Relaxed point defects in MgSiP2 (I-42d)

Each is one defect in a periodic cell, named by the atoms that it adds and removes. Nearby atoms may have rearranged, and its site needn't be the most stable one. Unless it was free, the lattice is the bulk crystal's, which may come from another functional.

P in place of one Si atom (Mg32P65Si31, charge +1), relaxed in r2SCAN:
128
Lattice="0 -11.4453 -10.1899 -11.4453 0 -10.1899 11.4453 0 -10.1899" pbc="T T T"
P -1.387 -10.278 -26.728
P 0.002 -11.443 -25.473
P -4.546 -10.005 -24.207
P 1.167 -10.046 -24.227
P -1.191 -7.155 -24.211
Mg -2.884 -11.415 -22.92
Si -0.038 -8.594 -22.933
P -7.156 -9.768 -21.65
P 4.295 -9.778 -21.657
P -4.291 -7.4 -21.651
P 1.439 -7.427 -21.698
P -1.428 -4.048 -21.658
P -1.438 -9.776 -21.643
Mg 0.002 -11.442 -20.364
Mg 5.741 -11.44 -20.361
Si -2.868 -8.58 -20.371
Si 2.859 -8.594 -20.388
Mg 0.004 -5.738 -20.404
Si -2.86 -2.869 -20.384
Si 2.852 -2.855 -20.368
P -9.777 -10.008 -19.12
P -4.05 -10.015 -19.105
P 1.678 -10.013 -19.105
P 7.431 -10.012 -19.066
P -1.67 -7.152 -19.111
P -7.399 -7.145 -19.109
P 4.038 -7.149 -19.122
P -4.041 -4.295 -19.108
P 1.666 -4.297 -19.107
P -1.663 -1.435 -19.12
Si -8.594 -11.404 -17.825
Si -2.859 -11.44 -17.834
Mg -5.721 -8.574 -17.838
Mg 0 -8.584 -17.828
Mg 5.715 -8.576 -17.837
Si -2.859 -5.727 -17.835
Si 2.858 -5.726 -17.834
Mg -0.025 -2.883 -17.841
Si -2.846 -0.039 -17.826
P -7.151 -10.251 -16.552
P -1.428 -10.261 -16.558
P 4.299 -10.262 -16.564
P -10.012 -6.893 -16.557
P -4.293 -6.904 -16.56
P 1.433 -6.91 -16.557
P 7.151 -6.9 -16.572
P -7.148 -4.536 -16.56
P -1.431 -4.545 -16.551
P 4.299 -4.542 -16.569
P -4.29 -1.19 -16.552
P 1.392 -1.162 -16.537
Si -5.714 -11.441 -15.283
Si 0.003 -11.444 -15.283
Mg -8.573 -8.561 -15.303
Mg -2.855 -8.577 -15.288
Mg 2.866 -8.586 -15.284
Mg 8.567 -8.571 -15.277
Si -5.721 -5.721 -15.283
Si 0.006 -5.725 -15.282
Si 5.726 -5.722 -15.282
Mg -2.871 -2.877 -15.297
Mg 2.883 -2.87 -15.275
P -4.531 -10.009 -14.014
P 1.186 -10.011 -14.012
P -6.903 -7.152 -14.005
P 4.54 -7.152 -14.012
P -1.179 -7.149 -14.007
P -10.262 -4.291 -14.009
P -4.541 -4.289 -14.003
P 1.196 -4.286 -14.018
P 6.911 -4.29 -14.012
P -6.91 -1.432 -14.015
P -1.164 -1.391 -14.035
P 4.551 -1.435 -14.018
Mg 2.862 -11.441 -12.743
Si -5.717 -8.587 -12.736
Si 0.005 -8.581 -12.736
Si 5.719 -8.579 -12.732
Mg -8.576 -5.711 -12.739
Mg -2.867 -5.729 -12.738
Mg 2.871 -5.72 -12.733
Mg 8.58 -5.722 -12.733
Si -5.725 -2.854 -12.735
Si 5.733 -2.861 -12.733
Si 0.043 -2.845 -12.743
Mg 2.886 -0.024 -12.734
P -1.43 -9.767 -11.468
P -4.288 -7.41 -11.451
P 1.434 -7.392 -11.467
P -7.154 -4.032 -11.451
P -1.434 -4.012 -11.509
P 4.298 -4.041 -11.463
P -10.009 -1.674 -11.467
P -4.293 -1.662 -11.465
P 1.443 -1.663 -11.452
P 7.161 -1.671 -11.46
Mg 0.002 -11.444 -10.21
Si -2.847 -8.587 -10.179
Si 2.865 -8.573 -10.194
Mg -5.721 -5.72 -10.193
Mg -0.001 -5.702 -10.216
Mg 5.725 -5.72 -10.191
Si 2.874 -2.861 -10.183
Si -2.854 -2.846 -10.199
Mg -5.739 0.001 -10.17
P -1.662 -7.144 -8.918
P -4.032 -4.291 -8.934
P 1.675 -4.29 -8.924
P -7.426 -1.43 -8.874
P -1.673 -1.427 -8.916
P 4.053 -1.425 -8.916
Mg 0.03 -8.558 -7.655
Si -2.854 -5.715 -7.646
Si 2.865 -5.713 -7.647
Mg -5.711 -2.866 -7.645
Mg 0.005 -2.857 -7.641
Mg 5.725 -2.865 -7.649
Si 2.864 0.001 -7.643
P -1.428 -4.531 -6.369
P -4.294 -1.178 -6.376
P 1.432 -1.18 -6.37
Si -0.001 -5.715 -5.095
Mg -2.863 -2.855 -5.096
Mg 2.859 -2.862 -5.1
Si 5.72 0.001 -5.092
P -1.181 -1.432 -3.824
Mg -2.857 0 -2.554
Si 0.001 -2.859 -2.547

Si in place of one Mg atom (Mg31P64Si33, charge +2), relaxed in r2SCAN:
128
Lattice="0 -11.4453 -10.1899 -11.4453 0 -10.1899 11.4453 0 -10.1899" pbc="T T T"
Si -2.809 -11.398 -27.962
Mg -0.03 -8.562 -27.92
P -1.419 -10.244 -26.651
Mg -2.882 -8.566 -25.401
Mg 2.854 -8.587 -25.377
Si -0.03 -5.702 -25.425
P -4.548 -10.026 -24.157
P 1.179 -10.025 -24.129
P -1.194 -7.14 -24.144
Si -5.749 -8.59 -22.9
Si -0.017 -8.587 -22.88
Si 5.731 -8.618 -22.902
Mg -2.899 -5.736 -22.884
Mg 2.831 -5.718 -22.902
P -1.416 -4.039 -21.659
P -7.185 -9.814 -21.648
P -1.45 -9.769 -21.615
P 4.302 -9.783 -21.616
P -4.334 -7.403 -21.603
P 1.433 -7.408 -21.632
Si -2.883 -8.585 -20.351
Si 2.865 -8.588 -20.359
Mg -0.002 -5.739 -20.374
Si -0.008 -0.012 -20.363
Si 8.622 -8.654 -20.295
Mg -5.739 -5.742 -20.278
Si 2.803 -2.814 -20.295
P -9.945 -10.146 -19.131
P -4.067 -10.02 -19.085
P 1.681 -10.026 -19.1
P 7.408 -10.05 -19.06
P -7.502 -7.263 -19.081
P -1.687 -7.146 -19.099
P 4.048 -7.137 -19.112
P 1.638 -4.29 -19.077
P -3.971 -4.22 -19.083
P -1.521 -1.326 -19.136
Mg -5.758 -8.619 -17.816
Mg -0.007 -8.594 -17.847
Mg 5.712 -8.572 -17.827
Si -8.619 -5.764 -17.813
Si -2.851 -5.716 -17.814
Si 2.862 -5.72 -17.818
Si 8.562 -5.748 -17.814
Mg -5.711 -2.858 -17.815
Mg 5.712 -2.898 -17.825
Si 2.793 -0.074 -17.769
Mg 0.008 -2.907 -17.732
P -1.447 -10.273 -16.587
P 4.313 -10.282 -16.57
P -4.326 -6.9 -16.586
P 1.422 -6.92 -16.566
P -7.144 -4.577 -16.587
P -7.229 -10.263 -16.544
P -10.017 -6.909 -16.475
P 7.141 -6.926 -16.531
P -1.451 -4.563 -16.481
P 4.279 -4.542 -16.53
P -4.235 -1.208 -16.55
P 1.399 -1.228 -16.462
Mg -2.886 -8.59 -15.342
Mg 2.881 -8.588 -15.323
Si -5.736 -5.739 -15.265
Si 5.711 -5.734 -15.261
Mg 8.542 -2.884 -15.313
Si -5.694 0 -15.288
Si 5.672 -0.03 -15.281
Si 0.004 -5.774 -15.242
Mg -2.877 -2.888 -15.193
Mg 2.858 -2.903 -15.208
Si -0.008 -0.012 -15.193
P -4.565 -10.011 -14.052
P 1.202 -10.047 -14.072
P -6.902 -1.463 -14.058
P -1.207 -7.234 -13.985
P 4.521 -7.171 -14
P -4.57 -4.326 -13.953
P 1.167 -4.336 -13.96
P 6.903 -4.303 -13.993
P -10.257 -4.243 -13.985
P 4.525 -1.449 -13.96
P -6.898 -7.149 -13.946
P -1.198 -1.449 -13.947
Mg 2.885 -11.443 -12.81
Si 0.049 -8.658 -12.758
Mg 8.534 -0.031 -12.8
Mg -2.853 -5.756 -12.718
Mg 2.876 -5.738 -12.703
Si -5.751 -2.855 -12.718
Si -0.007 -2.889 -12.694
Si 5.724 -2.888 -12.703
Mg -2.876 -0.01 -12.684
Mg 2.854 -0.021 -12.673
P -4.213 -7.495 -11.451
P 1.396 -7.43 -11.471
P -7.255 -3.973 -11.453
P -1.329 -9.947 -11.397
P -1.456 -4.067 -11.445
P 4.305 -4.074 -11.409
P -4.322 -1.69 -11.433
P 1.422 -1.708 -11.423
P 7.157 -1.661 -11.45
P -10.14 -1.527 -11.399
Si 2.784 -8.653 -10.235
Mg -5.735 -5.734 -10.241
Mg -0.02 -5.734 -10.186
Si -2.888 -2.886 -10.172
Si 2.855 -2.892 -10.158
Si 8.635 -2.825 -10.231
Mg -5.732 -0.005 -10.16
Mg -0.013 -0.015 -10.166
Mg 5.707 -0.024 -10.146
P -1.661 -7.179 -8.885
P -4.071 -4.334 -8.921
P 1.662 -4.331 -8.903
P -1.705 -1.451 -8.911
P 4.04 -1.46 -8.891
P -7.426 -1.419 -8.871
Mg -0.019 -2.881 -7.656
Si -2.889 -0.021 -7.643
Si 2.862 -0.012 -7.642
P -1.444 -4.551 -6.369
P -4.336 -1.194 -6.374
P 1.419 -1.203 -6.394
Mg 2.863 -2.885 -5.155
Si -0.013 -0.014 -5.142
P -1.225 -1.423 -3.875
Si -0.068 -2.816 -2.572
